Relaxed surfaces of HfPt3 (P63/mmc)

Miller indices refer to the conventional cell with roughly a = 5.6 Å, c = 9.2 Å. A slab's termination, or an adsorbate's site, needn't be the most stable one. Unless it was free, the lattice is the bulk crystal's, which may come from another functional.

A (0001) slab (4 Hf and 12 Pt atoms), relaxed in RPBE with the first 8 atoms held:
16
Lattice="5.7415 0 0 -2.8707 4.9723 0 0 0 22.0329" pbc="T T F"
Hf 0 0 9.844
Pt 2.871 0 9.844
Pt -1.435 2.486 9.844
Pt 1.435 2.486 9.844
Pt 1.461 0.843 12.189
Pt 4.281 0.843 12.189
Hf 0 3.315 12.189
Pt 2.871 3.286 12.189
Pt 0 1.615 7.528
Pt -1.472 4.165 7.528
Pt 1.472 4.165 7.528
Hf 2.871 1.657 7.579
Hf 0 0 14.386
Pt -1.386 2.515 14.512
Pt 1.386 2.515 14.512
Pt 0 4.915 14.512

A (0001) slab (4 Hf and 12 Pt atoms), relaxed in RPBE with the first 8 atoms held:
16
Lattice="5.7415 0 0 -2.8707 4.9723 0 0 0 22.0329" pbc="T T F"
Pt 0 1.615 6.278
Hf 2.871 1.657 6.329
Pt -1.472 4.165 6.278
Pt 1.472 4.165 6.278
Hf 0 0 8.594
Pt 2.871 0 8.594
Pt -1.435 2.486 8.594
Pt 1.435 2.486 8.594
Pt 1.455 0.84 10.93
Pt 4.286 0.84 10.93
Pt 2.871 3.292 10.93
Hf 0 3.315 11.081
Hf 0 0 13.131
Pt -1.398 2.508 13.312
Pt 1.398 2.508 13.312
Pt 0 4.929 13.312

A (0001) slab (4 Hf and 12 Pt atoms), relaxed in RPBE with the first 8 atoms held:
16
Lattice="5.7415 0 0 -2.8707 4.9723 0 0 0 22.0329" pbc="T T F"
Pt -1.386 2.515 6.271
Pt 1.386 2.515 6.271
Pt 0 4.915 6.271
Hf 0 0 6.397
Pt 1.461 0.843 8.594
Pt 4.281 0.843 8.594
Hf 0 3.315 8.594
Pt 2.871 3.286 8.594
Hf 0 0 10.97
Pt 2.871 0.002 10.96
Pt 1.437 2.485 10.96
Pt 4.304 2.485 10.96
Hf 2.871 1.657 13.221
Pt 0 1.615 13.276
Pt -1.472 4.165 13.276
Pt 1.472 4.165 13.276

A (0001) slab with H added as an adsorbate (1 H, 12 Hf and 36 Pt atoms), relaxed in RPBE with the first 24 atoms held:
49
Lattice="0 9.9445 0 -8.6122 4.9723 0 0 0 22.0329" pbc="T T F"
Pt -4.356 2.515 6.271
Pt -1.386 2.515 6.271
Pt -5.741 4.915 6.271
Pt 0 4.915 6.271
Pt -7.227 7.487 6.271
Pt -4.256 7.487 6.271
Pt -1.485 7.487 6.271
Pt -2.871 9.887 6.271
Pt -7.127 12.459 6.271
Hf 0 0 6.397
Hf -2.871 4.972 6.397
Hf -5.741 9.945 6.397
Pt -1.461 0.843 8.594
Hf -5.741 3.315 8.594
Pt -2.871 3.286 8.594
Hf 0 3.315 8.594
Pt -7.152 5.816 8.594
Pt -4.331 5.816 8.594
Pt -1.41 5.816 8.594
Pt -5.741 8.258 8.594
Hf -2.871 8.287 8.594
Pt 0 8.258 8.594
Pt -7.202 10.788 8.594
Pt -4.281 10.788 8.594
Pt -4.3 2.483 10.957
Pt -1.432 2.476 10.962
Hf -8.603 4.967 10.974
Pt -5.732 4.973 10.956
Hf -2.864 4.972 10.975
Pt -7.183 7.439 10.971
Pt -4.304 7.458 10.957
Pt -1.422 7.473 10.971
Pt -8.611 9.943 10.957
Hf -5.738 9.938 10.975
Pt -2.86 9.946 10.962
Pt -7.173 12.422 10.956
Hf -2.904 1.677 13.204
Hf -5.719 6.63 13.215
Hf -8.601 11.582 13.215
Pt -7.176 4.143 13.255
Pt -4.256 4.162 13.279
Pt -1.468 4.166 13.279
Pt -8.582 6.608 13.307
Pt -2.867 6.589 13.277
Pt -7.14 9.133 13.277
Pt -4.342 9.133 13.279
Pt -1.401 9.1 13.307
Pt -5.733 11.549 13.279
H -0.927 0.535 14.358

A (0001) slab with H added as an adsorbate (1 H, 12 Hf and 36 Pt atoms), relaxed in RPBE with the first 24 atoms held:
49
Lattice="0 9.9445 0 -8.6122 4.9723 0 0 0 22.0329" pbc="T T F"
Pt 0 1.615 6.278
Hf -2.871 1.657 6.329
Pt -7.214 4.165 6.278
Pt -4.269 4.165 6.278
Pt -1.472 4.165 6.278
Hf -5.741 6.63 6.329
Pt -2.871 6.587 6.278
Hf 0 6.63 6.329
Pt -7.14 9.137 6.278
Pt -4.343 9.137 6.278
Pt -1.398 9.137 6.278
Pt -5.741 11.559 6.278
Hf 0 0 8.594
Pt -4.306 2.486 8.594
Pt -1.435 2.486 8.594
Pt -5.741 4.972 8.594
Hf -2.871 4.972 8.594
Pt 0 4.972 8.594
Pt -7.177 7.458 8.594
Pt -4.306 7.458 8.594
Pt -1.435 7.458 8.594
Hf -5.741 9.945 8.594
Pt -2.871 9.945 8.594
Pt -7.177 12.431 8.594
Pt -2.867 3.291 10.928
Pt -7.155 5.814 10.927
Pt -4.327 5.807 10.926
Pt -1.413 5.828 10.943
Pt -5.746 8.266 10.926
Pt -0.002 8.272 10.93
Pt -7.196 10.788 10.928
Pt -4.271 10.779 10.943
Pt -1.45 10.779 10.93
Hf -0.003 3.318 11.083
Hf -2.871 8.287 11.071
Hf -5.74 13.255 11.083
Hf -2.88 4.947 13.127
Hf -8.576 4.993 13.115
Hf -5.768 9.949 13.127
Pt -1.399 2.506 13.316
Pt -5.742 4.921 13.315
Pt -0.009 4.933 13.317
Pt -1.466 7.446 13.333
Pt -7.222 7.483 13.315
Pt -4.306 7.459 13.276
Pt -2.897 9.925 13.333
Pt -4.345 12.443 13.317
Pt -7.141 12.452 13.316
H -1.98 8.801 14.381

A (0001) slab with CO added as an adsorbate (1 C, 12 Hf, 1 O and 36 Pt atoms), relaxed in RPBE with the first 24 atoms held:
50
Lattice="0 9.9445 0 -8.6122 4.9723 0 0 0 22.0329" pbc="T T F"
Pt -4.356 2.515 6.271
Pt -1.386 2.515 6.271
Pt -5.741 4.915 6.271
Pt 0 4.915 6.271
Pt -7.227 7.487 6.271
Pt -4.256 7.487 6.271
Pt -1.485 7.487 6.271
Pt -2.871 9.887 6.271
Pt -7.127 12.459 6.271
Hf 0 0 6.397
Hf -2.871 4.972 6.397
Hf -5.741 9.945 6.397
Pt -1.461 0.843 8.594
Hf -5.741 3.315 8.594
Pt -2.871 3.286 8.594
Hf 0 3.315 8.594
Pt -7.152 5.816 8.594
Pt -4.331 5.816 8.594
Pt -1.41 5.816 8.594
Pt -5.741 8.258 8.594
Hf -2.871 8.287 8.594
Pt 0 8.258 8.594
Pt -7.202 10.788 8.594
Pt -4.281 10.788 8.594
Hf -8.597 4.964 10.944
Pt -4.299 2.482 10.957
Pt -1.427 2.464 10.971
Pt -5.734 4.976 10.957
Hf -2.86 4.972 10.967
Pt -7.188 7.426 10.979
Pt -4.301 7.46 10.963
Pt -1.413 7.484 10.979
Pt -8.611 9.939 10.963
Hf -5.735 9.936 10.967
Pt -2.847 9.948 10.971
Pt -7.177 12.422 10.957
Hf -2.945 1.701 13.198
Pt -7.166 4.137 13.244
Hf -5.696 6.645 13.212
Hf -8.602 11.555 13.212
Pt -4.262 4.174 13.277
Pt -1.474 4.16 13.284
Pt -2.856 6.591 13.284
Pt -7.136 9.122 13.284
Pt -4.339 9.141 13.284
Pt -5.746 11.548 13.277
Pt -8.594 6.614 13.358
Pt -1.413 9.108 13.358
C -0.624 0.36 14.816
O -0.614 0.354 16.004

A (0001) slab with CO added as an adsorbate (1 C, 12 Hf, 1 O and 36 Pt atoms), relaxed in RPBE with the first 24 atoms held:
50
Lattice="0 9.9445 0 -8.6122 4.9723 0 0 0 22.0329" pbc="T T F"
Pt -4.356 2.515 6.271
Pt -1.386 2.515 6.271
Pt -5.741 4.915 6.271
Pt 0 4.915 6.271
Pt -7.227 7.487 6.271
Pt -4.256 7.487 6.271
Pt -1.485 7.487 6.271
Pt -2.871 9.887 6.271
Pt -7.127 12.459 6.271
Hf 0 0 6.397
Hf -2.871 4.972 6.397
Hf -5.741 9.945 6.397
Pt -1.461 0.843 8.594
Hf -5.741 3.315 8.594
Pt -2.871 3.286 8.594
Hf 0 3.315 8.594
Pt -7.152 5.816 8.594
Pt -4.331 5.816 8.594
Pt -1.41 5.816 8.594
Pt -5.741 8.258 8.594
Hf -2.871 8.287 8.594
Pt 0 8.258 8.594
Pt -7.202 10.788 8.594
Pt -4.281 10.788 8.594
Hf 0 9.912 10.931
Pt -1.407 2.429 11.019
Pt -4.29 2.492 10.957
Pt -5.734 4.975 10.957
Hf -2.868 4.967 10.967
Pt 0 4.956 10.955
Pt -7.205 7.401 11.019
Pt -4.322 7.464 10.957
Pt -1.437 7.453 10.954
Hf -5.744 9.939 10.967
Pt -2.878 9.947 10.957
Pt -7.175 12.425 10.954
Hf -2.927 1.689 13.212
Pt -7.209 4.165 13.238
Hf 0 6.635 13.209
Hf -5.686 6.661 13.212
Pt -1.403 9.138 13.238
Pt -4.275 4.187 13.279
Pt -1.485 4.219 13.278
Pt -2.878 6.614 13.267
Pt -7.127 9.191 13.278
Pt -4.338 9.159 13.279
Pt -5.734 11.587 13.267
Pt 0.001 1.771 13.479
C -0.003 1.565 15.332
O -0.006 1.439 16.484

A (0001) slab with CO added as an adsorbate (1 C, 12 Hf, 1 O and 36 Pt atoms), relaxed in RPBE with the first 24 atoms held:
50
Lattice="0 9.9445 0 -8.6122 4.9723 0 0 0 22.0329" pbc="T T F"
Pt 0 1.615 6.278
Hf -2.871 1.657 6.329
Pt -7.214 4.165 6.278
Pt -4.269 4.165 6.278
Pt -1.472 4.165 6.278
Hf -5.741 6.63 6.329
Pt -2.871 6.587 6.278
Hf 0 6.63 6.329
Pt -7.14 9.137 6.278
Pt -4.343 9.137 6.278
Pt -1.398 9.137 6.278
Pt -5.741 11.559 6.278
Hf 0 0 8.594
Pt -4.306 2.486 8.594
Pt -1.435 2.486 8.594
Pt -5.741 4.972 8.594
Hf -2.871 4.972 8.594
Pt 0 4.972 8.594
Pt -7.177 7.458 8.594
Pt -4.306 7.458 8.594
Pt -1.435 7.458 8.594
Hf -5.741 9.945 8.594
Pt -2.871 9.945 8.594
Pt -7.177 12.431 8.594
Pt -1.461 0.843 10.925
Pt -2.868 3.297 10.928
Pt -7.162 5.799 10.941
Pt -1.414 5.82 10.935
Pt -5.747 8.259 10.935
Pt -4.289 10.78 10.928
Pt -8.603 13.247 10.941
Hf -5.736 3.312 11.027
Pt -4.347 5.799 10.953
Pt -7.195 10.81 10.953
Hf -8.609 8.293 11.072
Hf -2.874 8.281 11.072
Hf -0.08 0.046 13.108
Hf -2.83 4.993 13.122
Hf -5.739 9.899 13.122
Pt -4.304 2.485 13.255
Pt -1.4 2.527 13.311
Pt -7.225 7.475 13.323
Pt -4.266 7.465 13.325
Pt -1.474 7.492 13.323
Pt -8.598 9.906 13.325
Pt -2.888 9.894 13.311
Pt -5.735 4.965 13.376
Pt -7.167 12.429 13.376
C -6.407 3.699 14.827
O -6.409 3.7 16.012
